Relaxed structures: Sn(100) on Li2O(111) (antifluorite structure)

The metal film is strained to fit the substrate, and the learned potential PET-MAD placed it. DFT then relaxed the substrate's upper half and the film's two nearest planes, with the rest of the film rigid.

The strained film alone (48 Sn atoms), relaxed in r2SCAN+rVV10:
48
Lattice="-3.2257 11.1743 0 -8.0644 -8.3807 0 0 0 31.866" pbc="T T F"
Sn -5.903 -1.833 17.517
Sn -5.514 1.397 17.535
Sn -7.27 -4.867 17.622
Sn -9.082 -2.263 17.558
Sn -2.13 2.579 17.622
Sn -10.047 3.223 17.58
Sn -7.028 4.129 17.594
Sn -4.03 4.868 17.557
Sn -4.059 7.946 17.6
Sn -8.48 0.665 17.677
Sn -7.006 7.165 17.657
Sn -1.7 -0.357 17.86
Sn -4.794 1.713 20.441
Sn -11.059 2.902 20.423
Sn -6.41 -4.832 20.483
Sn -9.447 -2.574 20.482
Sn -6.274 -1.799 20.453
Sn -3.097 -0.77 20.512
Sn -7.782 0.869 20.517
Sn -1.407 2.734 20.488
Sn -7.776 3.945 20.459
Sn -4.55 4.743 20.469
Sn -6.182 7.361 20.484
Sn -3.19 8.235 20.467
Sn -7.095 -4.993 23.406
Sn -8.708 -2.432 23.406
Sn -5.482 -1.501 23.406
Sn -2.256 -0.57 23.406
Sn -8.708 0.594 23.406
Sn -5.482 1.526 23.406
Sn -2.256 2.457 23.406
Sn -10.321 3.155 23.406
Sn -7.095 4.086 23.406
Sn -3.869 5.018 23.406
Sn -7.095 7.113 23.406
Sn -3.869 8.044 23.406
Sn -6.289 -4.76 26.339
Sn -9.514 -2.665 26.339
Sn -6.289 -1.734 26.339
Sn -3.063 -0.802 26.339
Sn -7.901 0.827 26.339
Sn -4.676 1.759 26.339
Sn -1.45 2.69 26.339
Sn -11.127 2.922 26.339
Sn -7.901 3.854 26.339
Sn -4.676 4.785 26.339
Sn -6.289 7.346 26.339
Sn -3.063 8.277 26.339

The substrate's slab alone (104 Li and 52 O atoms), relaxed in r2SCAN+rVV10:
156
Lattice="-3.2257 11.1743 0 -8.0644 -8.3807 0 0 0 31.866" pbc="T T F"
Li -8.069 -6.522 5.5
Li -6.456 -3.729 5.5
Li -8.069 -0.935 5.5
Li -4.843 -0.935 5.5
Li -1.618 -0.935 5.5
Li -9.682 1.859 5.5
Li -6.456 1.859 5.5
Li -3.231 1.859 5.5
Li -8.069 4.652 5.5
Li -4.843 4.652 5.5
Li -1.618 4.652 5.5
Li -6.456 7.446 5.5
Li -3.231 7.446 5.5
O -8.068 -4.659 6.133
O -4.842 -4.659 6.133
O -9.681 -1.866 6.133
O -6.455 -1.866 6.133
O -3.229 -1.866 6.133
O -8.068 0.928 6.133
O -4.842 0.928 6.133
O -1.616 0.928 6.133
O -9.681 3.721 6.133
O -6.455 3.721 6.133
O -3.229 3.721 6.133
O -4.842 6.515 6.133
O -3.229 9.309 6.133
Li -6.456 -5.589 6.797
Li -8.069 -2.796 6.797
Li -4.843 -2.796 6.797
Li -9.682 -0.002 6.797
Li -6.456 -0.002 6.797
Li -3.23 -0.002 6.797
Li -0.005 -0.002 6.797
Li -8.069 2.791 6.797
Li -4.843 2.791 6.797
Li -1.617 2.791 6.797
Li -6.456 5.585 6.797
Li -3.23 5.585 6.797
Li -4.843 8.379 6.797
Li -8.065 -4.658 8.118
Li -4.839 -4.658 8.118
Li -9.677 -1.864 8.118
Li -6.452 -1.864 8.118
Li -3.226 -1.864 8.118
Li -8.065 0.929 8.118
Li -4.839 0.929 8.118
Li -1.613 0.929 8.118
Li -9.677 3.723 8.118
Li -6.452 3.723 8.118
Li -3.226 3.723 8.118
Li -4.839 6.516 8.118
Li -3.226 9.31 8.118
O -6.449 -5.587 8.782
O -8.062 -2.793 8.782
O -4.837 -2.793 8.782
O -9.675 0 8.782
O -6.449 0 8.782
O -3.224 0 8.782
O -11.288 2.794 8.782
O -8.062 2.794 8.782
O -4.837 2.794 8.782
O -1.611 2.794 8.782
O -6.449 5.588 8.782
O -3.224 5.588 8.782
O -4.837 8.381 8.782
Li -8.064 -6.518 9.442
Li -6.452 -3.725 9.442
Li -8.064 -0.931 9.442
Li -4.839 -0.931 9.442
Li -1.613 -0.931 9.442
Li -9.677 1.862 9.442
Li -6.452 1.862 9.442
Li -3.226 1.862 9.442
Li -8.064 4.656 9.442
Li -4.839 4.656 9.442
Li -1.613 4.656 9.442
Li -6.451 7.45 9.442
Li -3.226 7.45 9.442
Li -6.452 -5.587 10.759
Li -8.064 -2.794 10.759
Li -4.839 -2.794 10.759
Li -9.677 0 10.759
Li -6.452 0 10.759
Li -3.226 0 10.759
Li 0 0 10.759
Li -8.064 2.794 10.759
Li -4.839 2.794 10.759
Li -1.613 2.794 10.759
Li -6.452 5.587 10.759
Li -3.226 5.587 10.759
Li -4.839 8.381 10.759
O -8.062 -6.518 11.419
O -6.449 -3.725 11.419
O -8.062 -0.931 11.419
O -4.836 -0.931 11.419
O -1.611 -0.931 11.419
O -9.675 1.863 11.419
O -6.449 1.863 11.419
O -3.224 1.863 11.419
O -8.062 4.656 11.419
O -4.836 4.656 11.419
O -1.611 4.656 11.419
O -6.449 7.45 11.419
O -3.224 7.45 11.419
Li -8.064 -4.654 12.083
Li -4.838 -4.654 12.083
Li -9.676 -1.86 12.083
Li -6.451 -1.86 12.083
Li -3.225 -1.86 12.083
Li -8.064 0.934 12.083
Li -4.838 0.934 12.083
Li -1.612 0.934 12.083
Li -9.676 3.727 12.083
Li -6.451 3.727 12.083
Li -3.225 3.727 12.083
Li -4.838 6.521 12.083
Li -3.225 9.314 12.083
Li -8.067 -6.516 13.407
Li -6.454 -3.723 13.407
Li -8.067 -0.929 13.407
Li -4.841 -0.929 13.407
Li -1.615 -0.929 13.407
Li -9.68 1.865 13.407
Li -6.454 1.865 13.407
Li -3.228 1.865 13.407
Li -8.067 4.658 13.407
Li -4.841 4.658 13.407
Li -1.615 4.658 13.407
Li -6.454 7.452 13.407
Li -3.228 7.452 13.407
O -8.065 -4.651 14.068
O -4.839 -4.651 14.068
O -9.677 -1.858 14.068
O -6.452 -1.858 14.068
O -3.226 -1.858 14.068
O -8.065 0.936 14.068
O -4.839 0.936 14.068
O -1.613 0.936 14.068
O -9.677 3.729 14.068
O -6.452 3.729 14.068
O -3.226 3.729 14.068
O -4.839 6.523 14.068
O -3.226 9.317 14.068
Li -6.452 -5.584 14.705
Li -8.065 -2.791 14.705
Li -4.839 -2.791 14.705
Li -9.677 0.003 14.705
Li -6.452 0.003 14.705
Li -3.226 0.003 14.705
Li 0 0.003 14.705
Li -8.065 2.797 14.705
Li -4.839 2.797 14.705
Li -1.613 2.797 14.705
Li -6.452 5.59 14.705
Li -3.226 5.59 14.705
Li -4.839 8.384 14.705

The strained film alone (48 Sn atoms), relaxed in r2SCAN+rVV10:
48
Lattice="-3.2257 11.1743 0 -8.0644 -8.3807 0 0 0 31.866" pbc="T T F"
Sn -6.937 -4.948 16.88
Sn -8.868 -2.479 16.876
Sn -5.642 -1.548 16.876
Sn -2.416 -0.616 16.876
Sn -8.55 0.639 16.88
Sn -5.324 1.571 16.88
Sn -2.099 2.502 16.88
Sn -10.481 3.108 16.876
Sn -7.255 4.04 16.876
Sn -4.029 4.971 16.876
Sn -6.937 7.158 16.88
Sn -3.711 8.089 16.88
Sn -6.418 -4.793 19.789
Sn -9.384 -2.622 19.783
Sn -6.158 -1.691 19.783
Sn -2.933 -0.76 19.783
Sn -8.031 0.794 19.789
Sn -4.806 1.726 19.789
Sn -1.58 2.657 19.789
Sn -10.997 2.965 19.783
Sn -7.771 3.896 19.783
Sn -4.545 4.827 19.783
Sn -6.418 7.313 19.789
Sn -3.193 8.244 19.789
Sn -7.094 -4.992 22.754
Sn -8.707 -2.431 22.754
Sn -5.482 -1.5 22.754
Sn -2.256 -0.569 22.754
Sn -8.707 0.595 22.754
Sn -5.481 1.526 22.754
Sn -2.256 2.457 22.754
Sn -10.32 3.156 22.754
Sn -7.094 4.087 22.754
Sn -3.869 5.018 22.754
Sn -7.094 7.113 22.754
Sn -3.869 8.045 22.754
Sn -6.288 -4.759 25.688
Sn -9.514 -2.664 25.688
Sn -6.288 -1.733 25.688
Sn -3.062 -0.802 25.688
Sn -7.901 0.828 25.688
Sn -4.675 1.759 25.688
Sn -1.449 2.69 25.688
Sn -11.127 2.923 25.688
Sn -7.901 3.854 25.688
Sn -4.675 4.785 25.688
Sn -6.288 7.346 25.688
Sn -3.062 8.277 25.688
